Relaxed structures from a DFT study of interstitial C at the asymmetric 61.9° grain boundary (1 -5 5)/(-7 -1 1) (Σ17) in fluorite CoSi2

They can include metastable forms and reference structures, such as a clean host or a free molecule. Learned potentials proposed many of the starting structures, and made any amorphous part.

The boundary with its guest (C2Co78Si156), relaxed in r2SCAN:
236
Lattice="7.5173 0 0.0019 1.8793 13.4211 0.0092 -3.6514 6.3198 29.4286" pbc="T T T"
Si 3.759 1.307 0.226
Si 7.515 1.312 0.236
Co 5.636 2.671 0.448
Co 1.879 2.663 0.471
Si 3.754 4.002 0.731
Si 7.514 4.002 0.732
Si 3.758 6.581 0.996
Si 7.525 6.587 0.979
Co 1.887 7.909 0.995
Co 5.642 7.894 0.984
Si 3.771 9.213 1.21
Si 7.523 9.216 1.2
Si 3.77 11.755 1.645
Si 7.521 11.756 1.64
Co 1.889 13.059 1.872
Co 5.636 13.075 1.893
Si 5.646 0.989 2.016
Si 1.879 1.008 2.065
Si 1.875 3.723 2.497
Si 5.629 3.751 2.468
Si 1.878 6.515 2.824
Si 5.629 6.502 2.817
Co 3.742 5.149 2.881
Co 7.52 5.178 2.864
Si 5.656 9.034 2.858
Si 1.901 9.053 2.866
Co 7.528 10.146 3.44
Co 3.791 10.152 3.441
Si 1.898 11.537 3.55
Si 5.669 11.551 3.564
Si 1.875 14.088 3.892
Si 5.659 14.12 3.918
Co 5.643 2.016 4.06
Co 1.845 2.014 4.18
Si -0.044 3.32 4.162
Si 3.759 3.279 4.203
Si 3.748 6.722 4.546
Si 7.515 6.757 4.536
Co 1.884 8.037 4.806
Co 5.623 8.007 4.792
Si 3.819 11.278 5.372
Si 7.552 11.334 5.351
Co -0.019 4.92 5.739
Co 1.931 12.518 5.727
Si 3.844 13.73 5.662
Si 7.596 13.953 5.737
Si 5.63 3.593 5.796
Si 1.808 3.688 5.798
Co 3.729 4.878 5.76
Co 5.718 12.594 5.828
Si 7.535 8.962 6.039
Si 3.781 8.933 6.07
Si 1.866 6.218 6.217
Si 5.621 6.153 6.187
C 1.473 1.883 6.458
Si 1.903 10.606 6.906
Si 5.686 10.585 6.914
Co 5.667 8.405 7.322
Co 1.9 8.431 7.366
Si 1.951 14.321 7.407
Si 5.861 14.096 7.628
Si 5.718 2.516 7.808
Si 0.173 4.578 7.994
Si 3.708 4.56 7.996
Si 1.946 2.765 8.087
Co 1.994 12.233 8.387
Co 5.693 12.108 8.474
Si 1.913 6.403 8.625
Si 5.672 6.472 8.586
Si 0.038 8.201 8.819
Si 3.79 8.2 8.82
Co 3.873 2.424 9.084
Co 0.005 2.496 9.164
Si 1.933 10.028 9.278
Si 5.687 9.956 9.288
Co 5.664 4.274 9.477
Si 3.804 11.868 9.692
Si 7.616 11.882 9.653
Co 3.812 6.044 9.79
Co 0.009 6.052 9.796
Si 1.94 13.741 10.089
Si 5.703 13.693 10.128
Co 0.063 9.715 10.535
Co 3.797 9.707 10.543
Si 3.819 15.526 10.498
Si 7.569 15.463 10.5
Si 3.742 3.97 10.85
Si 0.122 4 10.876
Si 1.923 5.814 11.177
Si 5.674 5.894 11.228
Co 3.816 13.447 11.376
Co 7.585 13.414 11.397
Si 0.048 7.646 11.526
Si 3.806 7.638 11.529
Si 1.93 9.485 11.898
Si 5.689 9.491 11.883
Co 5.689 3.735 12.042
Co 1.94 3.698 12.139
Si 3.814 11.307 12.249
Si 0.063 11.29 12.25
Si 1.947 13.156 12.68
Si 5.693 13.157 12.68
Co 1.926 7.382 12.829
Co 5.687 7.417 12.86
Si 7.579 15.03 13.042
Si 3.815 15.013 13.072
Si 0.038 3.437 13.417
Si 3.832 3.434 13.417
Co 1.942 11.049 13.575
Co 5.694 11.052 13.566
Si 1.934 5.285 13.791
Si 5.692 5.293 13.771
Si 0.053 7.136 14.159
Si 3.804 7.132 14.158
Co 5.714 14.747 14.344
Co 1.923 14.752 14.347
Si 1.936 8.954 14.527
Si 5.695 8.972 14.548
Si 0.058 10.788 14.877
Si 3.817 10.806 14.898
Co 0.039 5.013 15.081
Co 3.829 5.008 15.078
Si 1.949 12.628 15.268
Si 5.7 12.624 15.266
Si 3.818 14.475 15.634
Si 0.06 14.467 15.654
Co 0.059 8.708 15.859
Co 3.81 8.711 15.85
Si 1.92 16.326 16.008
Si 5.714 16.323 16.009
Si -1.826 4.73 16.383
Si 1.937 4.747 16.354
Co 0.065 12.344 16.565
Co 3.826 12.378 16.597
Si 0.059 6.603 16.745
Si 3.806 6.604 16.746
Si 1.938 8.453 17.176
Si 5.69 8.47 17.175
Co 3.813 16.062 17.286
Co 0.064 16.025 17.383
Si 0.063 10.269 17.542
Si 3.823 10.275 17.527
Si 1.947 12.122 17.897
Si 5.704 12.114 17.899
Co -1.832 6.346 18.028
Co 1.937 6.313 18.049
Si 0.078 13.866 18.197
Si 3.83 13.946 18.248
Si 5.63 15.761 18.55
Si 2.011 15.79 18.575
Si 1.933 4.234 18.928
Si -1.817 4.297 18.925
Co 5.689 10.045 18.891
Co 1.955 10.053 18.882
Si 3.812 6.019 19.336
Si 0.049 6.067 19.297
Co 1.94 13.716 19.635
Co 5.744 13.708 19.629
Si 1.948 7.892 19.733
Si -1.864 7.878 19.773
Co 0.088 15.486 19.948
Si 3.82 9.732 20.147
Si 0.066 9.804 20.137
Co 1.88 17.336 20.341
Co 5.748 17.264 20.261
Si 1.962 11.56 20.605
Si 5.715 11.559 20.606
Si 0.08 13.288 20.84
Si 3.839 13.357 20.8
Co 3.759 7.527 21.038
Co 0.059 7.652 20.951
Si 3.807 16.995 21.338
Si 2.044 15.2 21.43
Si 5.58 15.182 21.432
Si 0.034 17.244 21.618
Si -0.108 5.664 21.797
Si 3.801 5.439 22.019
Co 3.852 11.329 22.059
Co 0.085 11.355 22.103
Si 0.066 9.175 22.512
Si 3.85 9.154 22.519
C 4.273 17.858 22.981
Si 3.886 13.542 23.208
Si 0.131 13.607 23.238
Si -1.783 10.798 23.386
Si 1.972 10.827 23.356
Co 0.034 7.166 23.598
Si 3.944 16.072 23.628
Si 0.122 16.167 23.629
Si -1.844 5.807 23.688
Co 3.821 7.242 23.698
Co 5.771 14.841 23.687
Co 2.024 14.882 23.665
Si 1.908 6.03 23.763
Si -1.799 8.426 24.075
Si 1.934 8.483 24.053
Co 3.868 11.723 24.62
Co 0.13 11.753 24.633
Si -1.763 13.003 24.889
Si 2.004 13.038 24.88
Si 1.994 16.481 25.223
Co 3.907 17.746 25.246
Si 5.796 16.44 25.263
Co 0.109 17.744 25.365
Si 0.094 5.64 25.507
Si 3.878 5.672 25.533
Si 0.084 8.21 25.861
Si 3.854 8.223 25.875
Co -1.775 9.614 25.986
Co 1.962 9.608 25.985
Co 2.011 14.611 26.544
Si 0.097 10.726 26.567
Si 3.851 10.707 26.559
Si 3.875 13.245 26.602
Si 0.124 13.258 26.609
Co -1.767 14.582 26.561
Si 3.878 16.037 26.928
Si 0.124 16.009 26.957
Si 0.107 18.771 27.41
Si 3.874 18.752 27.361
Co 0.116 6.685 27.533
Co 3.864 6.701 27.554
Si -1.769 8.004 27.786
Si 1.982 8.005 27.78
Si -1.77 10.544 28.225
Si 1.981 10.547 28.215
Co 0.11 11.866 28.442
Co 3.866 11.851 28.43
Si -1.772 13.173 28.447
Si 1.994 13.179 28.429
Si -1.761 15.758 28.693
Si 1.999 15.758 28.694
Co 0.117 17.089 28.978
Co 3.873 17.097 28.954
Si -1.762 18.448 29.19
Si 1.993 18.453 29.2
